Relaxed structures: Pnma Co2Si(001) on Fm-3m CaSe(100)

6 cells of Co2Si(001) on 6 of CaSe(100), with [1-10] along [001]; the film is strained by +3.9% and −4.0% in the plane and +0.5% along its normal. The learned potential PET-MAD placed the film on the substrate, for up to three pairs of terminations. DFT then relaxed up to 6 Å on each side of the interface, with the rest of the substrate held and the rest of the film rigid, and the same atoms of each slab alone.

The interface (42 Ca, 96 Co, 42 Se and 48 Si atoms), relaxed in r2SCAN+rVV10:
228
Lattice="4.1864 4.1864 0 -12.5591 12.5591 0 0 0 46.08" pbc="T T F"
Se -2.093 2.092 6.601
Se 2.093 2.092 6.601
Se -6.279 6.279 6.601
Se -2.093 6.279 6.601
Se -10.466 10.465 6.601
Se -6.279 10.465 6.601
Ca 0.001 -0.001 6.713
Ca -4.186 4.185 6.713
Ca 0.001 4.185 6.713
Ca -8.372 8.372 6.713
Ca -4.186 8.372 6.713
Ca -8.372 12.558 6.713
Ca -2.093 2.093 9.566
Ca 2.094 2.093 9.566
Se -0.002 4.186 9.607
Se 4.185 4.186 9.607
Ca -6.279 6.279 9.566
Ca -2.093 6.279 9.566
Se -4.188 8.372 9.607
Se -0.002 8.372 9.607
Ca -10.465 10.466 9.566
Ca -6.279 10.466 9.566
Se -8.374 12.559 9.607
Se -4.188 12.559 9.607
Ca 0 0 12.545
Se -2.093 2.093 12.545
Se 2.093 2.093 12.545
Ca -4.186 4.186 12.545
Ca 0 4.186 12.545
Se -6.28 6.28 12.545
Se -2.093 6.279 12.545
Ca -8.373 8.373 12.545
Ca -4.186 8.373 12.545
Se -10.466 10.466 12.545
Se -6.279 10.466 12.545
Ca -8.373 12.559 12.545
Se 0 0 15.505
Ca -2.093 2.093 15.505
Ca 2.093 2.093 15.505
Se -4.186 4.186 15.505
Se 0 4.186 15.505
Ca -6.279 6.28 15.505
Ca -2.093 6.279 15.505
Se -8.373 8.373 15.505
Se -4.186 8.373 15.505
Ca -10.466 10.466 15.505
Ca -6.279 10.466 15.505
Se -8.373 12.559 15.505
Ca 0 0 18.465
Se -2.093 2.093 18.465
Se 2.093 2.093 18.465
Ca -4.186 4.186 18.465
Ca 0 4.186 18.465
Se -6.28 6.28 18.465
Se -2.093 6.279 18.465
Ca -8.373 8.373 18.465
Ca -4.186 8.373 18.465
Se -10.466 10.466 18.465
Se -6.279 10.466 18.465
Ca -8.373 12.559 18.465
Ca -2.08 6.266 21.336
Ca 2.018 2.104 21.407
Se -0.033 4.17 21.414
Se 4.149 4.156 21.432
Ca -6.206 6.287 21.394
Ca 2.05 6.276 21.407
Se -8.339 8.422 21.425
Se -4.162 8.431 21.382
Se 0.005 8.366 21.376
Se -8.386 12.538 21.433
Ca -6.224 10.503 21.459
Ca -6.316 14.651 21.471
Se -2.099 6.256 24.17
Se 1.896 2.097 24.297
Se -6.072 6.323 24.319
Ca -8.169 8.403 24.295
Ca -3.991 8.36 24.296
Ca -8.539 12.61 24.307
Ca 4.003 4.265 24.389
Se 1.911 6.282 24.43
Ca -0.009 8.326 24.378
Ca -0.13 4.22 24.482
Se -6.338 14.528 24.63
Se -6.077 10.587 24.665
Co -5.003 5.819 26.538
Co -6.136 12.515 26.514
Co 1.171 2.7 26.591
Co -5.446 9.085 26.63
Co -10.86 11.779 26.613
Si -1.728 6.069 26.79
Co 0.705 6.4 26.766
Si -1.107 2.414 26.901
Si -2.952 9.469 26.984
Si -8.96 15.625 27.034
Si -7.668 8.745 27.084
Si -8.342 12.176 27.081
Co -3.041 4.387 27.474
Co 2.018 4.613 27.68
Co -3.638 7.45 27.663
Co -4.407 11.026 27.75
Co -9.243 10.238 27.759
Co -9.886 13.696 27.775
Co -0.502 4.376 27.866
Co -1.226 7.938 27.907
Co 0.2 0.829 28.014
Co -6.176 7.215 28.125
Co -6.836 10.649 28.118
Co -7.497 14.091 28.084
Si -4.563 5.63 28.848
Si 1.009 2.774 28.875
Si 0.189 6.31 28.924
Si -5.215 9.078 28.896
Si -10.846 11.837 28.923
Si -5.966 12.557 28.889
Co -1.66 2.438 29.087
Co -2.18 5.941 29.162
Co -2.93 9.402 29.229
Co -7.871 8.7 29.291
Co -8.528 12.157 29.291
Co -9.204 15.654 29.257
Co -3.551 3.993 30.048
Co 1.303 4.661 30.043
Co -4.229 7.444 30.097
Co -9.853 10.221 30.134
Co -4.978 10.93 30.123
Co -10.546 13.722 30.111
Si -0.607 0.822 30.346
Si -1.254 4.261 30.331
Si -6.862 7.054 30.414
Si -1.933 7.766 30.36
Si -7.538 10.538 30.429
Si -8.237 14.03 30.41
Co 0.255 2.717 31.15
Co -5.302 5.497 31.162
Co -0.439 6.196 31.167
Co -6.006 8.969 31.184
Co -11.611 11.79 31.187
Co -6.715 12.469 31.197
Co -2.187 2.365 31.584
Co 2.69 3.069 31.622
Co -2.867 5.848 31.603
Co -3.571 9.338 31.626
Co -9.169 12.132 31.645
Co -8.464 8.639 31.651
Si -3.724 3.923 32.4
Si 1.16 4.62 32.4
Si -4.422 7.411 32.4
Si -10.004 10.202 32.4
Si -5.119 10.9 32.4
Si -10.701 13.691 32.4
Co -0.434 0.824 32.694
Co -1.131 4.313 32.694
Co -6.713 7.104 32.694
Co -1.829 7.801 32.694
Co -7.411 10.592 32.694
Co -8.109 14.081 32.694
Co 0.889 2.767 33.603
Co -4.693 5.558 33.603
Co 0.191 6.256 33.603
Co -5.391 9.047 33.603
Co -10.973 11.838 33.603
Co -6.089 12.535 33.603
Si -1.401 2.458 33.896
Si -2.098 5.947 33.896
Si -7.68 8.738 33.896
Si -2.796 9.435 33.896
Si -8.378 12.226 33.896
Si -9.076 15.715 33.896
Co -2.926 4.018 34.665
Co 1.958 4.715 34.665
Co -3.624 7.506 34.665
Co -9.206 10.297 34.665
Co -4.322 10.995 34.665
Co -9.903 13.786 34.665
Co 0.216 0.879 35.095
Co -0.482 4.368 35.095
Co -6.064 7.159 35.095
Co -1.18 7.857 35.095
Co -6.761 10.648 35.095
Co -7.459 14.136 35.095
Si 1.018 2.806 35.905
Si -4.564 5.597 35.905
Si 0.32 6.295 35.905
Si -5.262 9.086 35.905
Si -10.844 11.877 35.905
Si -5.959 12.575 35.905
Co -1.572 2.418 36.195
Co -2.27 5.907 36.195
Co -7.851 8.698 36.195
Co -2.967 9.396 36.195
Co -8.549 12.187 36.195
Co -9.247 15.675 36.195
Co -3.573 3.965 37.054
Co 1.311 4.662 37.054
Co -4.271 7.453 37.054
Co -9.853 10.244 37.054
Co -4.969 10.942 37.054
Co -10.55 13.733 37.054
Si -0.523 0.795 37.318
Si -1.221 4.284 37.318
Si -6.802 7.075 37.318
Si -1.918 7.773 37.318
Si -7.5 10.563 37.318
Si -8.198 14.052 37.318
Co 0.282 2.712 38.229
Co -5.3 5.503 38.229
Co -0.416 6.201 38.229
Co -5.997 8.992 38.229
Co -11.579 11.783 38.229
Co -6.695 12.48 38.229
Co -2.187 2.376 38.576
Co 2.698 3.074 38.576
Co -2.884 5.865 38.576
Co -8.466 8.655 38.576
Co -3.582 9.353 38.576
Co -9.164 12.144 38.576
Si -3.808 3.922 39.355
Si 1.076 4.62 39.355
Si -4.506 7.411 39.355
Si -10.088 10.202 39.355
Si -5.204 10.899 39.355
Si -10.785 13.69 39.355
Co -0.57 0.81 39.524
Co -1.267 4.298 39.524
Co -6.849 7.089 39.524
Co -1.965 7.787 39.524
Co -7.547 10.578 39.524
Co -8.245 14.066 39.524

The strained slab of Pnma Co2Si(001) alone (96 Co and 48 Si atoms), relaxed in r2SCAN+rVV10:
144
Lattice="4.1864 4.1864 0 -12.5591 12.5591 0 0 0 25.92" pbc="T T F"
Co 0.945 2.787 6.532
Co -4.637 5.578 6.532
Co 0.246 6.276 6.532
Co -5.335 9.066 6.532
Co -10.917 11.857 6.532
Co -6.033 12.555 6.532
Si -1.407 2.472 6.708
Si -2.105 5.96 6.708
Si -7.687 8.751 6.708
Si -2.803 9.449 6.708
Si -8.384 12.24 6.708
Si -9.083 15.729 6.708
Co -2.974 4.016 7.528
Co 1.91 4.714 7.528
Co -3.671 7.505 7.529
Co -9.253 10.296 7.528
Co -4.369 10.993 7.528
Co -9.951 13.784 7.528
Co 0.121 0.887 7.811
Co -0.577 4.376 7.811
Co -6.159 7.167 7.811
Co -1.275 7.865 7.811
Co -6.856 10.655 7.811
Co -7.554 14.144 7.811
Si 0.968 2.799 8.747
Si -4.613 5.59 8.747
Si 0.271 6.288 8.747
Si -5.311 9.079 8.747
Si -10.893 11.87 8.747
Si -6.009 12.568 8.747
Co -1.565 2.421 9.024
Co -2.263 5.91 9.024
Co -7.845 8.701 9.024
Co -2.961 9.399 9.024
Co -8.542 12.19 9.024
Co -9.24 15.678 9.024
Co -3.555 3.966 9.915
Co 1.329 4.664 9.915
Co -4.253 7.455 9.915
Co -9.834 10.246 9.915
Co -4.951 10.944 9.915
Co -10.532 13.735 9.915
Si -0.564 0.789 10.184
Si -1.261 4.278 10.184
Si -6.843 7.069 10.184
Si -1.959 7.767 10.184
Si -7.541 10.558 10.184
Si -8.239 14.046 10.184
Co 0.255 2.711 10.995
Co -5.327 5.502 10.995
Co -0.442 6.2 10.995
Co -6.024 8.991 10.995
Co -11.606 11.782 10.995
Co -6.722 12.48 10.995
Co -2.184 2.371 11.434
Co 2.7 3.069 11.434
Co -2.881 5.86 11.434
Co -8.463 8.651 11.434
Co -3.579 9.349 11.434
Co -9.161 12.14 11.434
Si -3.732 3.93 12.214
Si 1.152 4.628 12.214
Si -4.43 7.419 12.214
Si -10.012 10.21 12.214
Si -5.128 10.907 12.214
Si -10.71 13.698 12.214
Co -0.442 0.832 12.507
Co -1.14 4.32 12.507
Co -6.721 7.111 12.507
Co -1.837 7.809 12.507
Co -7.419 10.6 12.507
Co -8.117 14.088 12.507
Co 0.88 2.775 13.416
Co -4.701 5.565 13.416
Co 0.183 6.263 13.416
Co -5.399 9.054 13.416
Co -10.981 11.845 13.416
Co -6.097 12.543 13.416
Si -1.409 2.465 13.71
Si -2.107 5.954 13.71
Si -7.688 8.745 13.71
Si -2.804 9.443 13.71
Si -8.386 12.234 13.71
Si -9.084 15.722 13.71
Co -2.934 4.025 14.479
Co 1.95 4.723 14.479
Co -3.632 7.514 14.479
Co -9.214 10.305 14.479
Co -4.33 11.002 14.479
Co -9.912 13.793 14.479
Co 0.208 0.887 14.909
Co -0.49 4.375 14.909
Co -6.072 7.166 14.909
Co -1.188 7.864 14.909
Co -6.77 10.655 14.909
Co -7.467 14.143 14.909
Si 1.01 2.814 15.718
Si -4.572 5.604 15.718
Si 0.312 6.302 15.718
Si -5.27 9.093 15.718
Si -10.852 11.884 15.718
Si -5.968 12.582 15.718
Co -1.58 2.426 16.009
Co -2.278 5.914 16.009
Co -7.86 8.705 16.009
Co -2.975 9.403 16.009
Co -8.557 12.194 16.009
Co -9.255 15.683 16.009
Co -3.581 3.972 16.868
Co 1.303 4.67 16.868
Co -4.279 7.46 16.868
Co -9.861 10.251 16.868
Co -4.977 10.949 16.868
Co -10.559 13.74 16.868
Si -0.531 0.803 17.131
Si -1.229 4.291 17.131
Si -6.811 7.082 17.131
Si -1.927 7.78 17.131
Si -7.508 10.571 17.131
Si -8.206 14.059 17.131
Co 0.274 2.719 18.042
Co -5.308 5.51 18.042
Co -0.424 6.208 18.042
Co -6.006 8.999 18.042
Co -11.587 11.79 18.042
Co -6.703 12.488 18.042
Co -2.195 2.383 18.389
Co 2.689 3.081 18.389
Co -2.892 5.872 18.389
Co -8.474 8.663 18.389
Co -3.59 9.361 18.389
Co -9.172 12.152 18.389
Si -3.816 3.929 19.168
Si 1.068 4.627 19.168
Si -4.514 7.418 19.168
Si -10.096 10.209 19.168
Si -5.212 10.907 19.168
Si -10.793 13.697 19.168
Co -0.578 0.817 19.338
Co -1.275 4.306 19.338
Co -6.857 7.096 19.338
Co -1.973 7.794 19.338
Co -7.555 10.585 19.338
Co -8.253 14.074 19.338
